Relaxed structures from a DFT study of CH3CH2CH3 adsorbed on Mo/Si-terminated tetragonal MoSi2(110)

They can include metastable forms and reference structures, such as a clean host or a free molecule. Learned potentials proposed many of the starting structures, and made any amorphous part.

A slab (C3H8Mo28Si56), relaxed in rev-vdW-DF2 with the first 42 atoms held:
95
Lattice="12.0174 0 0 -6.0044 10.4182 0 0 0 25" pbc="T T F"
Si 10.746 0.245 6
Mo 8.155 0.744 6
Si 5.564 1.243 6
Si 3.021 1.733 6
Mo 0.43 2.232 6
Si 9.857 2.732 6
Si 7.314 3.222 6
Mo 4.723 3.721 6
Si 2.132 4.22 6
Si -0.411 4.71 6
Mo -3.002 5.209 6
Si 6.424 5.708 6
Si 3.881 6.198 6
Mo 1.29 6.697 6
Si -1.301 7.197 6
Si -3.844 7.686 6
Mo 5.583 8.186 6
Si 2.992 8.685 6
Si 0.449 9.175 6
Mo -2.142 9.674 6
Si -4.733 10.173 6
Mo 0 0 8.274
Si 9.426 0.499 8.274
Si 6.884 0.989 8.274
Mo 4.293 1.488 8.274
Si 1.702 1.988 8.274
Si -0.841 2.477 8.274
Mo 8.585 2.977 8.274
Si 5.994 3.476 8.274
Si 3.451 3.966 8.274
Mo 0.86 4.465 8.274
Si -1.731 4.964 8.274
Si 7.744 5.454 8.274
Mo 5.153 5.953 8.274
Si 2.562 6.452 8.274
Si 0.019 6.942 8.274
Mo -2.572 7.441 8.274
Si 6.854 7.941 8.274
Si 4.312 8.431 8.274
Mo 1.721 8.93 8.274
Si -0.871 9.429 8.274
Si -3.413 9.919 8.274
Mo 8.153 0.737 10.524
Mo 0.43 2.232 10.517
Mo 4.723 3.721 10.517
Mo -3.002 5.21 10.517
Mo 1.292 6.704 10.524
Mo 5.584 8.186 10.518
Mo -2.143 9.674 10.519
Si 10.747 0.245 10.569
Si 5.563 1.244 10.57
Si 3.021 1.734 10.57
Si 9.857 2.732 10.568
Si 7.314 3.222 10.568
Si 2.132 4.219 10.568
Si -0.411 4.709 10.568
Si 6.425 5.707 10.569
Si 3.883 6.198 10.569
Si -1.302 7.196 10.569
Si -3.844 7.686 10.57
Si 2.995 8.684 10.57
Si 0.445 9.175 10.568
Si -4.732 10.174 10.57
Mo 0 0.003 12.722
Mo 4.293 1.49 12.723
Mo 8.585 2.975 12.72
Mo 0.86 4.466 12.72
Mo 5.153 5.951 12.723
Mo -2.572 7.439 12.723
Mo 1.721 8.929 12.739
Si 9.408 0.512 12.82
Si 6.907 1 12.822
Si 1.677 1.99 12.825
Si -0.816 2.478 12.829
Si 5.97 3.477 12.827
Si 3.476 3.964 12.827
Si -1.756 4.963 12.829
Si 7.769 5.451 12.825
Si 2.539 6.439 12.82
Si 0.036 6.928 12.818
Si 6.83 7.943 12.83
Si 4.345 8.428 12.825
Si -0.902 9.431 12.825
Si -3.389 9.916 12.829
H 1.959 8.656 14.796
H 0.851 9.767 15.693
C 1.628 9 15.827
H 9.233 0.057 15.967
H 0.178 7.377 15.998
C 1.061 7.77 16.524
H 3.675 8.851 16.549
C 2.858 9.589 16.503
H 1.81 6.965 16.575
H 2.618 9.891 17.534
H 0.762 8.021 17.553

A slab (C3H8Mo28Si56), relaxed in rev-vdW-DF2 with the first 42 atoms held:
95
Lattice="12.0174 0 0 -6.0044 10.4182 0 0 0 25" pbc="T T F"
Si 10.746 0.245 6
Mo 8.155 0.744 6
Si 5.564 1.243 6
Si 3.021 1.733 6
Mo 0.43 2.232 6
Si 9.857 2.732 6
Si 7.314 3.222 6
Mo 4.723 3.721 6
Si 2.132 4.22 6
Si -0.411 4.71 6
Mo -3.002 5.209 6
Si 6.424 5.708 6
Si 3.881 6.198 6
Mo 1.29 6.697 6
Si -1.301 7.197 6
Si -3.844 7.686 6
Mo 5.583 8.186 6
Si 2.992 8.685 6
Si 0.449 9.175 6
Mo -2.142 9.674 6
Si -4.733 10.173 6
Mo 0 0 8.274
Si 9.426 0.499 8.274
Si 6.884 0.989 8.274
Mo 4.293 1.488 8.274
Si 1.702 1.988 8.274
Si -0.841 2.477 8.274
Mo 8.585 2.977 8.274
Si 5.994 3.476 8.274
Si 3.451 3.966 8.274
Mo 0.86 4.465 8.274
Si -1.731 4.964 8.274
Si 7.744 5.454 8.274
Mo 5.153 5.953 8.274
Si 2.562 6.452 8.274
Si 0.019 6.942 8.274
Mo -2.572 7.441 8.274
Si 6.854 7.941 8.274
Si 4.312 8.431 8.274
Mo 1.721 8.93 8.274
Si -0.871 9.429 8.274
Si -3.413 9.919 8.274
Mo 8.156 0.744 10.518
Mo 0.429 2.232 10.518
Mo 4.721 3.714 10.525
Mo -3.003 5.208 10.517
Mo 1.29 6.698 10.517
Mo 5.583 8.187 10.516
Mo -2.14 9.681 10.525
Si 10.745 0.245 10.57
Si 5.568 1.243 10.568
Si 3.018 1.734 10.568
Si 9.857 2.732 10.57
Si 7.315 3.222 10.568
Si 2.13 4.221 10.569
Si -0.412 4.711 10.569
Si 6.424 5.709 10.568
Si 3.881 6.199 10.568
Si -1.301 7.197 10.568
Si -3.843 7.686 10.568
Si 2.992 8.684 10.569
Si 0.45 9.175 10.57
Si -4.734 10.173 10.57
Mo 4.293 1.49 12.738
Mo 8.585 2.979 12.722
Mo 0.859 4.467 12.722
Mo 5.153 5.952 12.72
Mo -2.572 7.443 12.721
Mo 1.721 8.928 12.723
Mo 6.013 10.416 12.722
Si 9.402 0.502 12.83
Si 6.915 0.987 12.821
Si 1.67 1.991 12.821
Si -0.817 2.475 12.83
Si 5.978 3.491 12.819
Si 3.472 3.98 12.82
Si -1.756 4.967 12.826
Si 7.769 5.455 12.829
Si 2.537 6.454 12.827
Si 0.043 6.942 12.827
Si 6.829 7.941 12.828
Si 4.337 8.429 12.825
Si -0.893 9.419 12.825
Si -3.395 9.907 12.824
H 4.358 1.838 14.787
H 4.074 0.404 15.837
C 4.285 1.483 15.862
H 6.444 1.194 16.008
H 2.175 2.028 15.996
H 5.892 2.833 16.432
H 3.301 3.34 16.424
C 5.64 1.763 16.498
C 3.132 2.253 16.491
H 5.626 1.484 17.563
H 3.034 1.992 17.556

A slab (C3H8Mo28Si56), relaxed in rev-vdW-DF2 with the first 42 atoms held:
95
Lattice="12.0174 0 0 -6.0044 10.4182 0 0 0 25" pbc="T T F"
Si 10.746 0.245 6
Mo 8.155 0.744 6
Si 5.564 1.243 6
Si 3.021 1.733 6
Mo 0.43 2.232 6
Si 9.857 2.732 6
Si 7.314 3.222 6
Mo 4.723 3.721 6
Si 2.132 4.22 6
Si -0.411 4.71 6
Mo -3.002 5.209 6
Si 6.424 5.708 6
Si 3.881 6.198 6
Mo 1.29 6.697 6
Si -1.301 7.197 6
Si -3.844 7.686 6
Mo 5.583 8.186 6
Si 2.992 8.685 6
Si 0.449 9.175 6
Mo -2.142 9.674 6
Si -4.733 10.173 6
Mo 0 0 8.274
Si 9.426 0.499 8.274
Si 6.884 0.989 8.274
Mo 4.293 1.488 8.274
Si 1.702 1.988 8.274
Si -0.841 2.477 8.274
Mo 8.585 2.977 8.274
Si 5.994 3.476 8.274
Si 3.451 3.966 8.274
Mo 0.86 4.465 8.274
Si -1.731 4.964 8.274
Si 7.744 5.454 8.274
Mo 5.153 5.953 8.274
Si 2.562 6.452 8.274
Si 0.019 6.942 8.274
Mo -2.572 7.441 8.274
Si 6.854 7.941 8.274
Si 4.312 8.431 8.274
Mo 1.721 8.93 8.274
Si -0.871 9.429 8.274
Si -3.413 9.919 8.274
Mo 8.155 0.745 10.517
Mo 0.432 2.24 10.525
Mo 4.724 3.721 10.518
Mo 9.014 5.209 10.518
Mo 1.288 6.69 10.525
Mo 5.582 8.185 10.516
Mo -2.142 9.674 10.517
Si 10.746 0.244 10.568
Si 5.565 1.243 10.569
Si 3.022 1.733 10.569
Si 9.855 2.731 10.569
Si 7.313 3.221 10.57
Si 2.135 4.22 10.568
Si -0.415 4.71 10.568
Si 6.425 5.709 10.57
Si 3.882 6.199 10.569
Si -1.302 7.197 10.57
Si -3.844 7.687 10.569
Si 2.992 8.685 10.568
Si 0.449 9.175 10.568
Si -4.733 10.173 10.568
Mo 0 0.001 12.72
Mo 4.293 1.486 12.722
Mo 8.585 2.974 12.722
Mo 0.86 4.465 12.738
Mo 5.153 5.956 12.722
Mo -2.573 7.444 12.723
Mo 1.721 8.928 12.721
Si 9.401 0.498 12.829
Si 6.909 0.987 12.826
Si 1.68 1.974 12.821
Si -0.825 2.463 12.82
Si 5.969 3.478 12.83
Si 3.482 3.963 12.822
Si -1.762 4.967 12.821
Si 7.768 5.451 12.83
Si 2.543 6.465 12.823
Si 0.041 6.953 12.823
Si 6.829 7.943 12.825
Si 4.337 8.431 12.828
Si -0.895 9.43 12.827
Si -3.389 9.917 12.827
H 0.799 4.121 14.79
H 1.055 5.591 15.8
C 0.864 4.509 15.855
H 2.985 4.013 16.004
H -1.3 4.762 15.992
H 1.886 2.689 16.465
H -0.718 3.147 16.463
C 2.032 3.78 16.504
C -0.485 4.223 16.498
H 2.123 4.072 17.562
H -0.477 4.533 17.555

A slab (C3H8Mo28Si56), relaxed in rev-vdW-DF2 with the first 42 atoms held:
95
Lattice="12.0174 0 0 -6.0044 10.4182 0 0 0 25" pbc="T T F"
Si 10.746 0.245 6
Mo 8.155 0.744 6
Si 5.564 1.243 6
Si 3.021 1.733 6
Mo 0.43 2.232 6
Si 9.857 2.732 6
Si 7.314 3.222 6
Mo 4.723 3.721 6
Si 2.132 4.22 6
Si -0.411 4.71 6
Mo -3.002 5.209 6
Si 6.424 5.708 6
Si 3.881 6.198 6
Mo 1.29 6.697 6
Si -1.301 7.197 6
Si -3.844 7.686 6
Mo 5.583 8.186 6
Si 2.992 8.685 6
Si 0.449 9.175 6
Mo -2.142 9.674 6
Si -4.733 10.173 6
Mo 0 0 8.274
Si 9.426 0.499 8.274
Si 6.884 0.989 8.274
Mo 4.293 1.488 8.274
Si 1.702 1.988 8.274
Si -0.841 2.477 8.274
Mo 8.585 2.977 8.274
Si 5.994 3.476 8.274
Si 3.451 3.966 8.274
Mo 0.86 4.465 8.274
Si -1.731 4.964 8.274
Si 7.744 5.454 8.274
Mo 5.153 5.953 8.274
Si 2.562 6.452 8.274
Si 0.019 6.942 8.274
Mo -2.572 7.441 8.274
Si 6.854 7.941 8.274
Si 4.312 8.431 8.274
Mo 1.721 8.93 8.274
Si -0.871 9.429 8.274
Si -3.413 9.919 8.274
Mo 8.153 0.737 10.524
Mo 0.429 2.232 10.516
Mo 4.723 3.721 10.517
Mo -3.002 5.21 10.516
Mo 1.292 6.705 10.524
Mo 5.584 8.186 10.519
Mo -2.144 9.674 10.518
Si 10.747 0.246 10.569
Si 5.563 1.244 10.57
Si 3.02 1.734 10.569
Si 9.856 2.732 10.568
Si 7.314 3.222 10.568
Si 2.131 4.219 10.568
Si -0.412 4.709 10.568
Si 6.425 5.707 10.57
Si 3.883 6.198 10.569
Si -1.302 7.196 10.569
Si -3.845 7.686 10.57
Si 2.996 8.684 10.568
Si 0.446 9.175 10.569
Si -4.733 10.174 10.571
Mo -0.001 0.004 12.723
Mo 4.291 1.49 12.722
Mo 8.585 2.975 12.721
Mo 0.86 4.466 12.72
Mo 5.153 5.951 12.723
Mo -2.572 7.439 12.722
Mo 1.72 8.929 12.738
Si 9.409 0.513 12.819
Si 6.907 0.999 12.825
Si 1.676 1.99 12.825
Si -0.816 2.479 12.828
Si 5.97 3.476 12.827
Si 3.475 3.965 12.828
Si -1.757 4.963 12.828
Si 7.769 5.452 12.826
Si 2.54 6.44 12.818
Si 0.035 6.927 12.82
Si 6.83 7.944 12.83
Si 4.342 8.427 12.826
Si -0.903 9.432 12.821
Si -3.389 9.916 12.83
H 1.508 8.65 14.791
C 1.775 8.976 15.845
H 2.488 9.81 15.765
H 3.348 7.473 16.006
H 0.044 10.3 15.975
H 1.736 6.904 16.505
C 2.418 7.769 16.514
H -0.274 8.626 16.489
C 0.476 9.433 16.496
H 0.655 9.719 17.544
H 2.661 7.998 17.562

A slab (C3H8Mo28Si56), relaxed in rev-vdW-DF2 with the first 42 atoms held:
95
Lattice="12.0174 0 0 -6.0044 10.4182 0 0 0 25" pbc="T T F"
Si 10.746 0.245 6
Mo 8.155 0.744 6
Si 5.564 1.243 6
Si 3.021 1.733 6
Mo 0.43 2.232 6
Si 9.857 2.732 6
Si 7.314 3.222 6
Mo 4.723 3.721 6
Si 2.132 4.22 6
Si -0.411 4.71 6
Mo -3.002 5.209 6
Si 6.424 5.708 6
Si 3.881 6.198 6
Mo 1.29 6.697 6
Si -1.301 7.197 6
Si -3.844 7.686 6
Mo 5.583 8.186 6
Si 2.992 8.685 6
Si 0.449 9.175 6
Mo -2.142 9.674 6
Si -4.733 10.173 6
Mo 0 0 8.274
Si 9.426 0.499 8.274
Si 6.884 0.989 8.274
Mo 4.293 1.488 8.274
Si 1.702 1.988 8.274
Si -0.841 2.477 8.274
Mo 8.585 2.977 8.274
Si 5.994 3.476 8.274
Si 3.451 3.966 8.274
Mo 0.86 4.465 8.274
Si -1.731 4.964 8.274
Si 7.744 5.454 8.274
Mo 5.153 5.953 8.274
Si 2.562 6.452 8.274
Si 0.019 6.942 8.274
Mo -2.572 7.441 8.274
Si 6.854 7.941 8.274
Si 4.312 8.431 8.274
Mo 1.721 8.93 8.274
Si -0.871 9.429 8.274
Si -3.413 9.919 8.274
Mo 8.154 0.743 10.517
Mo 0.43 2.232 10.516
Mo 4.723 3.722 10.516
Mo -3.001 5.216 10.525
Mo 1.291 6.697 10.519
Mo 5.581 8.186 10.518
Mo -2.144 9.667 10.525
Si 10.745 0.246 10.569
Si 5.564 1.244 10.568
Si 3.021 1.734 10.568
Si 9.856 2.731 10.568
Si 7.314 3.221 10.568
Si 2.132 4.219 10.57
Si -0.41 4.709 10.569
Si 6.423 5.708 10.57
Si 3.881 6.198 10.57
Si -1.297 7.196 10.568
Si -3.847 7.687 10.569
Si 2.993 8.685 10.57
Si 0.45 9.175 10.568
Si -4.734 10.174 10.569
Mo -0.001 0.002 12.722
Mo 4.293 1.487 12.72
Mo 8.585 2.978 12.721
Mo 0.861 4.462 12.723
Mo 5.153 5.951 12.722
Mo -2.572 7.442 12.739
Mo 1.721 8.932 12.722
Si 9.401 0.501 12.825
Si 6.909 0.99 12.829
Si 1.677 1.989 12.827
Si -0.817 2.476 12.826
Si 5.969 3.476 12.828
Si 3.477 3.963 12.825
Si -1.753 4.952 12.82
Si 7.763 5.442 12.825
Si 2.538 6.455 12.829
Si 0.05 6.94 12.824
Si 6.822 7.944 12.821
Si 4.336 8.428 12.831
Si -0.887 9.444 12.817
Si -3.392 9.933 12.822
H -2.626 7.802 14.789
H -2.301 6.313 15.756
C -2.539 7.383 15.841
H 7.329 7.023 15.979
H -0.444 7.975 15.995
C -3.898 7.587 16.498
C -1.403 8.146 16.508
H -4.183 8.651 16.494
H -1.6 9.229 16.508
H -3.87 7.249 17.545
H -1.291 7.822 17.555
